Relaxed structures from a DFT study of these cases:
- tetrakis(dimethylamido)hafnium adsorbed on a full inhibitor layer of (3-aminopropyl)triethoxysilane (bound by APTES + H* → SiC7H18NO2* + C2H6O; 1.4 per nm²) on amorphous SiO2 with 4.1 OH per nm²
- the reaction O-H* + Hf(NMe2)4 → O-Hf(NMe2)3* + HNMe2 (Hf(NMe2)4 = tetrakis(dimethylamido)hafnium) at a full inhibitor layer of (3-aminopropyl)triethoxysilane (bound by APTES + H* → SiC7H18NO2* + C2H6O; 1.4 per nm²) on amorphous SiO2 with 4.1 OH per nm²
- the reaction [C7H17NO2Si]H* + Hf(NMe2)4 → [C7H17NO2Si]Hf(NMe2)3* + HNMe2 (Hf(NMe2)4 = tetrakis(dimethylamido)hafnium) at a full inhibitor layer of (3-aminopropyl)triethoxysilane (bound by APTES + H* → SiC7H18NO2* + C2H6O; 1.4 per nm²) on amorphous SiO2 with 4.1 OH per nm²
- the reaction O-H* + Hf(NMe2)4 → O-Hf(NMe2)3* + HNMe2 (Hf(NMe2)4 = tetrakis(dimethylamido)hafnium) at a full inhibitor layer of (3-aminopropyl)triethoxysilane (bound by APTES + H* → SiC7H18NO2* + C2H6O; 1.4 per nm²), less one molecule per cell, on amorphous SiO2 with 4.1 OH per nm²
- the reaction [C7H17NO2Si]H* + Hf(NMe2)4 → [C7H17NO2Si]Hf(NMe2)3* + HNMe2 (Hf(NMe2)4 = tetrakis(dimethylamido)hafnium) at a full inhibitor layer of (3-aminopropyl)triethoxysilane (bound by APTES + H* → SiC7H18NO2* + C2H6O; 1.4 per nm²), less one molecule per cell, on amorphous SiO2 with 4.1 OH per nm²

They can include metastable forms and reference structures, such as a clean host or a free molecule. Learned potentials proposed many of the starting structures, and made any amorphous part.

A slab (C22H70HfN6O64Si31), relaxed in r2SCAN+rVV10 with the first 34 atoms held:
194
Lattice="12.0481 0 0 -0.1842 12.0409 0 0 0 32.5" pbc="T T F"
H 6.495 8.504 6
H 1.397 2.37 6.221
H 5.891 4.253 6.189
H 11.44 11.547 6.236
O 0.269 11.591 6.618
O 0.771 2.226 6.933
O 8.161 3.645 7.092
H 10.633 4.226 7.212
Si 6.606 3.958 7.436
Si 6.571 8.685 7.449
Si 0.771 0.764 7.654
O 7.192 10.182 7.744
H 2.94 4.14 7.884
Si 9.444 3.98 8.027
O 5.941 2.668 8.148
O 7.549 7.546 8.092
O 5.076 8.57 8.086
O 2.237 0.405 8.21
O 6.488 5.182 8.481
O 9.145 0.083 8.704
O 11.695 0.874 8.784
O 9.067 5.368 8.81
O 3.884 10.753 8.875
O 9.703 2.679 8.951
Si 7.654 6.183 8.968
Si 7.948 10.878 9.001
Si 3.326 0.06 9.347
Si 10.2 1.178 9.301
Si 4.285 9.267 9.312
O 8.806 9.659 9.647
O 2.968 8.441 9.835
O 6.863 11.426 10.101
O 5.329 9.28 10.562
O 2.308 11.819 10.685
Si 3.022 4.269 9.314
O 3.105 5.868 9.403
O 4.481 1.148 9.656
Si 5.373 2.5 9.673
O 4.364 3.707 10.01
O 1.772 3.571 10.088
O 7.33 6.431 10.534
Si 2.868 6.996 10.496
O 6.521 2.616 10.821
O 10.306 1.069 10.909
O 1.352 6.746 11.027
Si 9.154 9.478 11.229
O 11.682 3.218 11.53
O 10.634 10.021 11.512
Si 1.245 3.289 11.595
O 4.112 7.013 11.554
Si 7.07 11.503 11.718
O 9.01 3.156 11.812
O 8.996 7.963 11.752
Si 10.404 2.319 11.946
Si 4.971 8.371 11.898
Si 7.681 7.044 11.985
Si 1.966 0.279 12.124
O 7.915 0.872 12.111
Si 7.559 2.448 12.067
O 8.109 10.343 12.094
O 1.929 1.925 12.203
O 0.278 11.815 12.344
O 1.611 4.606 12.5
Si 1.078 6.15 12.498
O 6.391 7.905 12.52
O 5.791 11.37 12.704
O 4 9.249 12.838
Si 11.348 10.633 12.821
O 8.014 5.927 13.093
O 11.617 6.203 13.083
O 2.694 11.59 13.249
O 1.881 7.232 13.421
O 0.135 9.391 13.431
O 10.699 1.811 13.454
O 7.025 2.866 13.54
H 3.438 4.423 13.739
Si 3.348 10.26 13.917
O 10.286 11.267 13.879
H 5.007 6.197 14.011
Si 1.127 8.422 14.25
Si 5.882 11.418 14.359
Si 10.166 0.701 14.518
Si 8.565 5.593 14.585
H 2.086 2.762 14.678
H 10.16 4.032 14.715
O 9.193 4.093 14.669
Si 11.379 6.311 14.714
C 3.466 4.287 14.817
H 4.292 7.552 14.838
O 2.294 9.388 14.813
O 6.103 0.891 14.882
O 8.647 1.094 14.862
O 7.127 10.554 14.904
O 4.507 10.749 14.912
Si 7.282 2.037 14.962
H 4.354 3.685 15.041
C 4.676 6.54 14.996
O 9.81 6.594 14.965
N 2.219 3.603 15.235
H 6.907 9.634 15.156
H 0.688 4.495 15.284
O 0.209 7.567 15.289
O 11.811 4.907 15.392
H 2.577 6.131 15.354
C 3.535 5.635 15.508
O 7.391 5.759 15.662
O 10.967 0.772 15.924
H 3.426 0.331 16.116
Si 6.124 6.674 16.139
O 1.403 0.118 16.186
H 2.347 3.274 16.188
O 6.678 8.236 16.196
O 7.222 2.809 16.34
H 10.848 9.402 16.355
H 3.611 5.458 16.581
H 9.628 3.573 16.718
H 8.248 9.434 16.703
H 0.524 9.467 16.757
C 2.657 0.208 16.879
H 8.05 0.668 16.911
H 0.446 2.949 16.932
Si 0.002 0.221 17.023
H 5.076 3.837 17.037
H 8.514 7.729 17.039
H 4.353 2.239 17.146
C 7.776 8.533 17.096
H 2.786 10.136 17.123
H 10.011 2.116 17.234
H 3.327 7.621 17.18
C 11.565 9.555 17.169
H 5.718 0.642 17.339
H 6.226 11.054 17.251
H 2.66 1.112 17.494
N 9.794 3.049 17.577
O 5.732 6.172 17.629
C 4.616 3.136 17.728
O 11.405 10.864 17.705
C 2.753 11.034 17.735
H 9.363 5.689 17.845
C 6.223 11.991 17.815
N 7.744 0.565 17.875
H 11.455 7.528 17.875
H 4.555 8.635 17.942
H 8.899 10.951 17.86
C 0.227 2.864 18
H 11.101 4.637 17.986
H 3.67 3.577 18.087
C 3.897 7.78 18.097
H 3.718 11.146 18.233
C 10.983 3.599 18.28
C 11.36 8.541 18.269
C 0.16 1.394 18.438
Hf 7.551 2.92 18.506
H 1.028 3.393 18.527
C 4.682 6.551 18.513
C 7.303 8.738 18.517
H 1.989 10.907 18.506
C 8.557 11.746 18.523
H 4.019 5.687 18.627
H 6.579 9.547 18.582
H 10.369 8.649 18.712
H 9.6 0.302 18.821
N 5.503 2.862 18.835
H 5.874 11.796 18.829
C 9.015 5.792 18.876
H 6.85 7.833 18.908
H 3.188 8.038 18.887
H 1.066 1.103 18.978
H 8.615 6.803 18.979
H 0.053 8.681 19.059
H 11.401 1.247 19.162
N 8.014 4.815 19.206
H 8.149 8.994 19.157
H 10.788 3.576 19.353
H 8.139 11.303 19.42
H 9.897 5.757 19.542
H 5.135 6.723 19.492
H 4.268 1.449 19.842
C 4.762 2.429 19.993
H 3.959 3.142 20.245
H 6.919 6.247 20.312
N 8.086 2.141 20.385
C 7.336 5.235 20.418
H 6.781 0.483 20.493
H 6.519 4.559 20.673
H 5.411 2.342 20.863
H 9.453 3.672 20.854
C 7.554 0.986 21.073
H 8.332 0.245 21.324
C 9.074 2.738 21.263
H 8.021 5.277 21.281
H 9.932 2.061 21.427
H 7.096 1.279 22.033
H 8.656 2.951 22.26

A slab (C20H63HfN5O64Si31), relaxed in r2SCAN+rVV10 with the first 34 atoms held:
184
Lattice="12.0481 0 0 -0.1842 12.0409 0 0 0 32.5" pbc="T T F"
H 6.495 8.504 6
H 1.397 2.37 6.221
H 5.891 4.253 6.189
H 11.44 11.547 6.236
O 0.269 11.591 6.618
O 0.771 2.226 6.933
O 8.161 3.645 7.092
H 10.633 4.226 7.212
Si 6.606 3.958 7.436
Si 6.571 8.685 7.449
Si 0.771 0.764 7.654
O 7.192 10.182 7.744
H 2.94 4.14 7.884
Si 9.444 3.98 8.027
O 5.941 2.668 8.148
O 7.549 7.546 8.092
O 5.076 8.57 8.086
O 2.237 0.405 8.21
O 6.488 5.182 8.481
O 9.145 0.083 8.704
O 11.695 0.874 8.784
O 9.067 5.368 8.81
O 3.884 10.753 8.875
O 9.703 2.679 8.951
Si 7.654 6.183 8.968
Si 7.948 10.878 9.001
Si 3.326 0.06 9.347
Si 10.2 1.178 9.301
Si 4.285 9.267 9.312
O 8.806 9.659 9.647
O 2.968 8.441 9.835
O 6.863 11.426 10.101
O 5.329 9.28 10.562
O 2.308 11.819 10.685
Si 3.026 4.278 9.321
O 3.069 5.874 9.444
O 4.481 1.153 9.661
Si 5.376 2.503 9.673
O 4.379 3.72 10.004
O 1.789 3.565 10.1
O 7.316 6.453 10.523
Si 2.857 7.01 10.538
O 6.543 2.62 10.812
O 10.315 1.06 10.902
O 1.367 6.769 11.139
Si 9.176 9.49 11.222
O 11.713 3.207 11.529
O 10.646 10.056 11.497
Si 1.279 3.287 11.613
O 4.114 7.031 11.581
O 9.021 7.969 11.722
Si 7.075 11.479 11.725
O 9.045 3.132 11.896
Si 4.973 8.39 11.911
Si 10.46 2.282 11.951
Si 7.686 7.084 11.959
Si 1.99 0.285 12.131
O 7.948 0.846 12.058
Si 7.567 2.404 12.059
O 8.12 10.327 12.099
O 1.968 1.928 12.212
O 0.296 11.839 12.338
O 1.655 4.583 12.539
O 6.402 7.933 12.519
Si 1.109 6.125 12.602
Si 11.397 10.628 12.805
O 5.84 11.366 12.769
O 4.01 9.263 12.861
O 8.038 5.966 13.047
O 11.652 6.145 13.198
O 0.238 9.375 13.304
O 2.719 11.603 13.256
O 10.758 1.766 13.44
O 7.037 2.781 13.539
H 9.237 3.79 13.596
O 1.912 7.179 13.558
Si 3.356 10.274 13.944
O 10.368 11.231 13.914
H 3.427 4.966 13.981
Si 1.138 8.443 14.265
H 4.814 6.851 14.419
Si 5.916 11.367 14.433
Si 10.235 0.679 14.532
O 9.278 4.173 14.485
Si 8.594 5.637 14.531
H 2.204 3.107 14.713
O 8.698 1.046 14.809
Si 11.379 6.358 14.821
O 2.287 9.425 14.836
O 6.156 0.832 14.989
Si 7.341 1.958 14.966
C 3.506 4.67 15.026
O 9.795 6.633 15.021
O 7.131 10.464 14.968
O 4.508 10.746 14.954
H 4.434 4.09 15.118
O 0.128 7.716 15.298
N 2.314 3.871 15.373
H 6.916 9.593 15.354
H 0.778 4.701 15.525
C 4.676 6.877 15.505
O 7.395 5.737 15.588
O 11.911 5.107 15.668
H 4.371 7.903 15.735
H 2.588 6.408 15.829
O 11.043 0.835 15.911
C 3.555 5.906 15.901
O 7.326 2.844 16.271
H 2.468 3.432 16.277
Si 6.31 6.675 16.349
O 1.404 0.081 16.449
H 3.424 0.302 16.469
H 10.068 3.953 16.505
O 6.913 8.202 16.459
H 10.762 9.406 16.507
H 8.625 9.297 16.64
H 0.433 9.683 16.778
H 3.654 5.591 16.943
Si 11.982 0.294 17.134
H 0.473 3.069 17.054
H 4.929 3.877 17.133
C 2.629 0.103 17.191
H 9.925 2.528 17.205
C 8.086 8.552 17.227
H 2.762 10.01 17.233
H 4.279 2.246 17.269
H 8.733 7.678 17.334
C 11.505 9.661 17.266
N 9.881 3.527 17.411
H 7.356 0.489 17.724
C 4.591 3.129 17.848
O 6.202 5.903 17.786
O 11.216 10.959 17.788
H 2.607 0.939 17.899
C 2.719 10.85 17.928
H 11.722 7.65 17.977
C 0.183 2.987 18.104
H 11.251 4.904 18.169
H 3.672 7.188 18.228
Hf 7.595 3.288 18.285
C 11.002 3.855 18.321
H 3.689 3.528 18.353
H 5.016 8.318 18.439
C 11.513 8.642 18.383
H 6.949 9.925 18.396
H 3.684 10.921 18.437
H 8.596 11.764 18.447
C 11.973 1.521 18.505
H 9.311 5.991 18.603
C 7.667 9.122 18.557
C 7.913 0.364 18.658
H 1.01 3.401 18.69
H 1.951 10.652 18.679
N 5.64 2.821 18.784
C 4.534 7.43 18.849
H 10.552 8.612 18.898
H 10.993 1.434 18.984
C 5.502 6.269 18.987
H 0.235 8.884 19.118
H 8.527 9.537 19.085
N 8.319 1.639 19.211
H 7.207 8.365 19.19
H 0.636 1.185 19.266
H 10.65 3.738 19.349
H 4.992 5.366 19.33
H 4.742 1.01 19.416
H 7.076 11.86 19.358
C 8.968 5.842 19.63
N 8.163 4.655 19.738
H 6.263 6.504 19.732
C 5.158 1.946 19.823
H 4.162 7.687 19.843
H 8.412 6.746 19.928
H 9.86 5.807 20.276
H 4.354 2.417 20.415
H 9.732 0.718 20.484
C 8.924 1.465 20.511
H 5.962 1.675 20.509
H 9.338 2.404 20.876
C 7.655 4.513 21.086
H 7.021 3.628 21.179
H 8.194 1.101 21.255
H 7.053 5.383 21.401
H 8.471 4.416 21.821

A slab (C14H46N2O64Si31), relaxed in r2SCAN+rVV10 with the first 34 atoms held:
157
Lattice="12.0481 0 0 -0.1842 12.0409 0 0 0 27.5" pbc="T T F"
H 6.495 8.504 6
H 1.397 2.37 6.221
H 5.891 4.253 6.189
H 11.44 11.547 6.235
O 0.269 11.591 6.618
O 0.771 2.226 6.933
O 8.161 3.645 7.092
H 10.633 4.226 7.212
Si 6.606 3.958 7.436
Si 6.571 8.685 7.449
Si 0.771 0.764 7.654
O 7.192 10.182 7.743
H 2.94 4.14 7.884
Si 9.444 3.98 8.027
O 5.941 2.668 8.148
O 7.549 7.546 8.092
O 5.076 8.57 8.086
O 2.237 0.405 8.21
O 6.488 5.182 8.481
O 9.145 0.083 8.704
O 11.695 0.874 8.784
O 9.067 5.368 8.81
O 3.884 10.753 8.875
O 9.703 2.679 8.951
Si 7.654 6.183 8.968
Si 7.948 10.878 9
Si 3.326 0.06 9.347
Si 10.2 1.178 9.301
Si 4.285 9.267 9.312
O 8.806 9.659 9.647
O 2.968 8.441 9.835
O 6.863 11.426 10.101
O 5.329 9.28 10.562
O 2.308 11.819 10.685
Si 3.017 4.291 9.327
O 3.013 5.885 9.468
O 4.471 1.162 9.659
Si 5.365 2.512 9.667
O 4.382 3.742 9.992
O 1.801 3.576 10.13
O 7.306 6.444 10.521
Si 2.848 7.023 10.569
O 6.527 2.608 10.806
O 10.334 1.093 10.904
O 1.388 6.816 11.246
Si 9.184 9.465 11.216
O 11.709 3.277 11.518
O 10.666 10 11.489
Si 1.274 3.315 11.639
O 4.124 7.03 11.584
O 8.996 7.956 11.733
Si 7.092 11.49 11.707
O 9.023 3.173 11.788
Si 10.438 2.366 11.914
Si 4.969 8.394 11.918
Si 7.59 2.43 12.021
Si 7.662 7.057 11.965
Si 1.994 0.288 12.134
O 7.951 0.855 12.069
O 8.147 10.339 12.106
O 1.931 1.928 12.219
O 0.312 11.805 12.35
O 6.404 7.948 12.516
O 1.656 4.599 12.592
Si 1.133 6.151 12.705
O 5.836 11.32 12.712
Si 11.396 10.603 12.797
O 3.981 9.256 12.861
O 7.991 5.923 13.053
O 11.671 6.181 13.292
O 2.734 11.618 13.267
O 10.74 1.851 13.406
O 0.198 9.36 13.379
O 7.07 2.772 13.515
O 1.922 7.187 13.695
O 10.308 11.263 13.821
Si 3.355 10.273 13.956
H 7.829 10.118 14.209
H 2.537 3.698 14.446
Si 1.129 8.465 14.366
Si 5.936 11.293 14.366
Si 10.283 0.719 14.466
H 4.515 5.408 14.458
Si 8.393 5.954 14.63
O 9.674 6.944 14.841
O 6.201 0.749 14.935
O 8.758 1.066 14.86
Si 7.346 1.886 14.879
Si 11.236 6.508 14.858
O 2.266 9.49 14.878
O 7.155 10.355 14.856
O 4.541 10.72 14.94
O 8.864 4.468 15.113
H 5.143 4.053 15.371
H 9.791 4.464 15.437
O 0.099 7.762 15.405
C 2.578 3.601 15.528
C 4.643 5.023 15.477
O 7.133 6.49 15.457
H 0.762 2.628 15.588
O 11.248 0.836 15.745
H 3.179 2.71 15.748
H 0.183 4.537 15.84
O 11.385 5.194 15.766
H 10.158 9.662 15.91
H 2.079 0.526 16.05
N 1.194 3.442 16.022
H 2.646 5.713 15.963
C 3.262 4.822 16.12
O 7.13 2.746 16.22
H 7.672 3.55 16.254
Si 5.831 6.123 16.377
O 5.037 7.485 16.762
H 6.226 9.164 16.879
C 9.962 10.007 16.929
H 9.072 10.648 16.894
H 1.206 3.22 17.016
C 2.079 0.217 17.105
H 1.877 11.164 17.126
H 10.658 3.087 17.196
H 3.338 4.695 17.206
Si 11.438 0.329 17.309
H 4.207 0.441 17.289
H 3.846 9.754 17.368
O 11.102 10.754 17.379
H 8.897 8.229 17.461
C 5.607 8.547 17.537
O 0.905 0.726 17.748
O 6.512 5.402 17.684
C 3.301 0.749 17.813
H 3.28 1.841 17.847
H 10.128 5.277 17.799
C 9.73 8.827 17.841
H 10.62 8.197 17.879
H 9.24 1.085 17.994
H 5.225 3.847 18.143
C 10.526 2.806 18.248
C 4.492 9.357 18.151
C 10.258 1.299 18.347
H 8.479 3.396 18.291
H 6.255 8.127 18.316
C 5.807 4.624 18.653
N 9.751 5.08 18.721
H 4.902 10.193 18.721
H 3.341 0.379 18.838
H 11.463 3.057 18.755
C 9.407 3.662 18.817
H 8.915 5.646 18.811
H 3.889 8.742 18.82
H 9.496 9.154 18.855
H 4.168 6.006 18.969
H 6.566 4.11 19.247
H 10.301 0.966 19.389
C 4.93 5.477 19.545
H 9.255 3.407 19.872
H 5.531 6.219 20.074
H 4.428 4.852 20.287

A slab (C22H70HfN6O64Si31), relaxed in r2SCAN+rVV10 with the first 34 atoms held:
194
Lattice="12.0481 0 0 -0.1842 12.0409 0 0 0 32.5" pbc="T T F"
H 6.495 8.504 6
H 1.397 2.37 6.221
H 5.891 4.253 6.189
H 11.44 11.547 6.236
O 0.269 11.591 6.618
O 0.771 2.226 6.933
O 8.161 3.645 7.092
H 10.633 4.226 7.212
Si 6.606 3.958 7.436
Si 6.571 8.685 7.449
Si 0.771 0.764 7.654
O 7.192 10.182 7.744
H 2.94 4.14 7.884
Si 9.444 3.98 8.027
O 5.941 2.668 8.148
O 7.549 7.546 8.092
O 5.076 8.57 8.086
O 2.237 0.405 8.21
O 6.488 5.182 8.481
O 9.145 0.083 8.704
O 11.695 0.874 8.784
O 9.067 5.368 8.81
O 3.884 10.753 8.875
O 9.703 2.679 8.951
Si 7.654 6.183 8.968
Si 7.948 10.878 9.001
Si 3.326 0.06 9.347
Si 10.2 1.178 9.301
Si 4.285 9.267 9.312
O 8.806 9.659 9.647
O 2.968 8.441 9.835
O 6.863 11.426 10.101
O 5.329 9.28 10.562
O 2.308 11.819 10.685
Si 3.019 4.294 9.327
O 3.011 5.887 9.471
O 4.469 1.164 9.659
Si 5.365 2.512 9.669
O 4.386 3.746 9.99
O 1.807 3.578 10.134
O 7.301 6.444 10.519
Si 2.844 7.025 10.574
O 6.52 2.605 10.816
O 10.336 1.103 10.904
Si 9.178 9.46 11.217
O 1.388 6.815 11.258
O 11.709 3.294 11.504
O 10.664 9.989 11.481
Si 1.275 3.318 11.641
O 4.12 7.033 11.589
O 8.992 7.952 11.736
Si 7.091 11.493 11.707
O 9.017 3.181 11.783
Si 10.438 2.384 11.902
Si 4.969 8.395 11.92
Si 7.591 2.43 12.027
Si 7.658 7.051 11.965
Si 1.992 0.289 12.131
O 7.959 0.855 12.066
O 8.139 10.334 12.106
O 1.926 1.928 12.219
O 0.31 11.802 12.33
O 6.403 7.945 12.518
O 1.66 4.596 12.603
Si 1.129 6.145 12.716
O 5.833 11.339 12.712
Si 11.396 10.604 12.782
O 3.987 9.26 12.867
O 7.986 5.909 13.044
O 11.667 6.168 13.303
O 2.722 11.614 13.267
O 10.746 1.879 13.396
O 0.189 9.363 13.384
O 7.08 2.762 13.528
O 1.911 7.185 13.707
O 10.306 11.284 13.784
Si 3.346 10.272 13.958
H 7.77 10.067 14.165
Si 10.302 0.734 14.441
Si 1.114 8.463 14.373
Si 5.925 11.296 14.367
H 4.494 5.249 14.55
H 2.348 3.76 14.616
Si 8.378 5.946 14.625
O 9.655 6.946 14.828
O 7.129 10.326 14.838
O 8.779 1.059 14.855
Si 7.367 1.878 14.893
Si 11.219 6.501 14.866
O 2.258 9.486 14.879
O 4.525 10.738 14.943
O 6.222 0.74 14.961
O 8.863 4.474 15.132
O 7.097 6.471 15.431
O 0.078 7.761 15.408
H 5.131 3.942 15.528
H 9.787 4.494 15.48
C 4.641 4.92 15.586
H 10.054 9.517 15.561
O 11.283 0.838 15.712
C 2.48 3.618 15.688
H 3.047 2.689 15.823
O 11.343 5.206 15.797
H 2.043 0.474 16.039
H 0.676 2.659 15.994
H 0.142 4.561 15.995
O 7.18 2.732 16.243
H 2.706 5.707 16.173
N 1.137 3.514 16.3
H 7.733 3.529 16.261
C 3.273 4.775 16.272
Si 5.831 6.09 16.398
H 9.099 10.77 16.354
C 9.847 9.986 16.523
O 4.978 7.429 16.736
H 5.971 9.226 16.883
O 11.073 10.545 17.019
H 1.948 11.038 17.004
C 2.07 0.087 17.067
H 8.384 8.527 17.081
Si 11.42 0.119 17.198
H 4.18 0.395 17.298
H 10.175 2.84 17.321
H 1.222 3.425 17.311
H 3.391 4.601 17.348
H 3.546 9.527 17.406
C 5.434 8.527 17.531
C 9.301 8.962 17.482
H 10.034 8.162 17.605
O 0.863 0.451 17.746
O 6.585 5.474 17.72
C 3.254 0.649 17.817
H 3.186 1.737 17.893
H 9.172 0.639 17.993
H 11.72 6.762 18.12
H 1.42 6.923 18.203
C 4.242 9.192 18.175
C 10.186 0.908 18.314
C 10.344 2.433 18.325
H 5.489 3.822 18.313
H 6.135 8.164 18.294
H 9.083 9.419 18.452
H 11.363 2.706 18.614
H 9.14 5.055 18.682
C 0.483 7.171 18.732
H 0.399 8.272 18.718
H 3.29 0.243 18.828
C 5.958 4.709 18.755
H 3.718 8.497 18.835
H 4.558 10.058 18.76
H 4.16 5.906 18.913
H 8.363 2.895 19.011
H 10.308 0.512 19.329
C 9.398 3.121 19.305
H 6.766 4.363 19.405
N 9.613 4.554 19.427
H 1.41 2.624 19.49
H 1.689 4.39 19.517
H 9.918 7.747 19.51
C 4.958 5.52 19.551
H 7.868 6.627 19.673
H 5.441 6.372 20.035
C 1.474 3.516 20.139
N 0.455 6.612 20.064
H 9.54 2.652 20.289
H 4.499 4.899 20.324
H 2.546 6.73 20.354
N 9.67 7.401 20.432
H 7.713 8.249 20.396
C 8.209 7.273 20.48
Hf 11.016 5.342 20.715
H 2.347 3.349 20.795
C 1.6 7.016 20.839
N 0.263 3.723 20.898
H 1.642 8.109 20.992
H 11.88 1.656 21.118
H 11.213 8.536 21.287
H 9.631 9.364 21.27
H 7.926 6.822 21.432
C 10.138 8.4 21.403
C -0.005 2.566 21.722
H 1.59 6.543 21.826
H 8.449 4.511 22.199
H 11.154 2.725 22.337
H 0.836 2.343 22.4
H 9.938 8.03 22.409
N 10.342 5.287 22.653
C 9.061 4.763 23.068
H 0.127 5.919 23.456
H 9.17 3.851 23.679
H 8.495 5.485 23.682
C 11.201 5.545 23.784
H 11.383 4.636 24.38
H 10.773 6.297 24.467

A slab (C20H63HfN5O64Si31), relaxed in r2SCAN+rVV10 with the first 34 atoms held:
184
Lattice="12.0481 0 0 -0.1842 12.0409 0 0 0 32.5" pbc="T T F"
H 6.495 8.504 6
H 1.397 2.37 6.221
H 5.891 4.253 6.189
H 11.44 11.547 6.236
O 0.269 11.591 6.618
O 0.771 2.226 6.933
O 8.161 3.645 7.092
H 10.633 4.226 7.212
Si 6.606 3.958 7.436
Si 6.571 8.685 7.449
Si 0.771 0.764 7.654
O 7.192 10.182 7.744
H 2.94 4.14 7.884
Si 9.444 3.98 8.027
O 5.941 2.668 8.148
O 7.549 7.546 8.092
O 5.076 8.57 8.086
O 2.237 0.405 8.21
O 6.488 5.182 8.481
O 9.145 0.083 8.704
O 11.695 0.874 8.784
O 9.067 5.368 8.81
O 3.884 10.753 8.875
O 9.703 2.679 8.951
Si 7.654 6.183 8.968
Si 7.948 10.878 9.001
Si 3.326 0.06 9.347
Si 10.2 1.178 9.301
Si 4.285 9.267 9.312
O 8.806 9.659 9.647
O 2.968 8.441 9.835
O 6.863 11.426 10.101
O 5.329 9.28 10.562
O 2.308 11.819 10.685
Si 3.018 4.292 9.327
O 3.022 5.886 9.464
O 4.472 1.161 9.659
Si 5.366 2.511 9.669
O 4.382 3.74 9.993
O 1.801 3.584 10.134
O 7.303 6.446 10.52
Si 2.853 7.022 10.568
O 6.525 2.61 10.812
O 10.331 1.093 10.904
O 1.395 6.811 11.244
Si 9.182 9.463 11.216
O 11.71 3.274 11.52
O 10.665 10 11.48
Si 1.275 3.315 11.642
O 4.127 7.03 11.585
O 8.995 7.955 11.735
Si 7.091 11.489 11.707
O 9.023 3.171 11.793
Si 10.438 2.363 11.915
Si 4.97 8.395 11.919
Si 7.59 2.429 12.027
Si 7.66 7.056 11.966
Si 1.995 0.29 12.133
O 7.949 0.854 12.068
O 8.147 10.339 12.107
O 1.938 1.93 12.219
O 0.308 11.816 12.337
O 6.404 7.95 12.518
O 1.651 4.596 12.602
Si 1.13 6.149 12.701
O 5.835 11.319 12.713
Si 11.405 10.604 12.781
O 3.979 9.256 12.861
O 7.981 5.917 13.05
O 11.661 6.197 13.268
O 0.229 9.366 13.341
O 2.725 11.614 13.269
O 10.741 1.844 13.406
O 7.077 2.765 13.526
O 1.918 7.178 13.699
O 10.322 11.25 13.82
Si 3.352 10.271 13.957
H 7.82 10.108 14.207
Si 1.129 8.468 14.351
Si 5.933 11.288 14.367
Si 10.289 0.707 14.461
H 2.511 3.676 14.49
H 4.511 5.383 14.478
Si 8.383 5.95 14.628
O 8.76 1.038 14.849
Si 11.223 6.522 14.833
O 9.659 6.949 14.826
O 6.204 0.741 14.941
Si 7.356 1.871 14.885
O 2.266 9.484 14.88
O 7.145 10.339 14.854
O 4.536 10.72 14.942
O 8.865 4.469 15.116
H 5.127 4.012 15.376
H 9.795 4.469 15.43
O 0.072 7.788 15.376
C 4.642 4.989 15.494
O 7.121 6.479 15.456
C 2.561 3.588 15.573
O 11.246 0.83 15.745
H 0.738 2.63 15.685
O 11.386 5.213 15.743
H 3.151 2.69 15.796
H 0.179 4.557 15.851
H 9.879 9.758 15.912
H 2.658 5.702 15.992
H 2.014 0.449 16.091
N 1.181 3.457 16.082
C 3.266 4.805 16.15
O 7.162 2.714 16.238
H 7.679 3.533 16.279
Si 5.848 6.064 16.4
O 5.056 7.407 16.853
H 6.284 9.064 16.866
C 9.793 10.012 16.972
C 2.013 0.129 17.143
H 1.197 3.279 17.085
H 8.902 10.641 17.092
H 10.8 3.09 17.199
H 3.352 4.685 17.237
H 1.812 11.075 17.153
H 4.141 0.345 17.337
Si 11.368 0.304 17.311
H 3.924 9.706 17.433
O 10.969 10.736 17.363
H 8.825 8.162 17.471
H 1.353 7.413 17.581
C 5.679 8.483 17.569
O 6.567 5.295 17.654
H 10.587 8.157 17.688
O 0.84 0.632 17.79
H 10.165 5.469 17.782
C 9.681 8.756 17.801
C 3.234 0.654 17.859
H 9.198 1.219 17.93
H 3.215 1.746 17.901
H 5.278 3.732 18.085
C 10.643 2.805 18.246
C 4.608 9.338 18.199
C 10.216 1.333 18.324
H 8.684 3.688 18.338
H 1.126 5.823 18.317
H 6.348 8.073 18.337
C 1.381 6.87 18.537
C 5.901 4.466 18.608
H 5.058 10.195 18.705
H 11.604 2.941 18.756
C 9.653 3.802 18.841
N 10.127 5.174 18.751
H 0.61 9.422 18.81
H 3.268 0.276 18.882
H 2.421 6.889 18.895
H 4.034 8.765 18.93
H 9.56 8.99 18.861
H 6.681 3.905 19.127
H 4.31 5.849 19.091
H 10.193 0.989 19.363
N 0.458 7.431 19.501
C 5.089 5.275 19.597
C 0.7 8.836 19.737
H 9.48 3.545 19.895
H 5.729 5.974 20.138
H 1.706 9.011 20.148
Hf 11.111 6.157 20.231
H 8.018 6.823 20.153
H 4.611 4.613 20.323
H -0.028 9.235 20.448
H 1.931 5.033 20.667
H 1.519 3.331 20.959
H 8.014 8.36 21.042
C 8.295 7.296 21.098
C 1.375 4.361 21.326
N 9.709 7.129 21.339
N -0.023 4.727 21.369
H 11.294 2.815 21.923
H 7.687 6.848 21.9
C 11.272 3.866 22.255
H 10.225 4.179 22.302
H 1.843 4.415 22.321
C 10.135 7.739 22.581
H 9.958 8.825 22.587
H 11.209 7.582 22.742
H 11.667 3.889 23.283
H 9.611 7.316 23.451
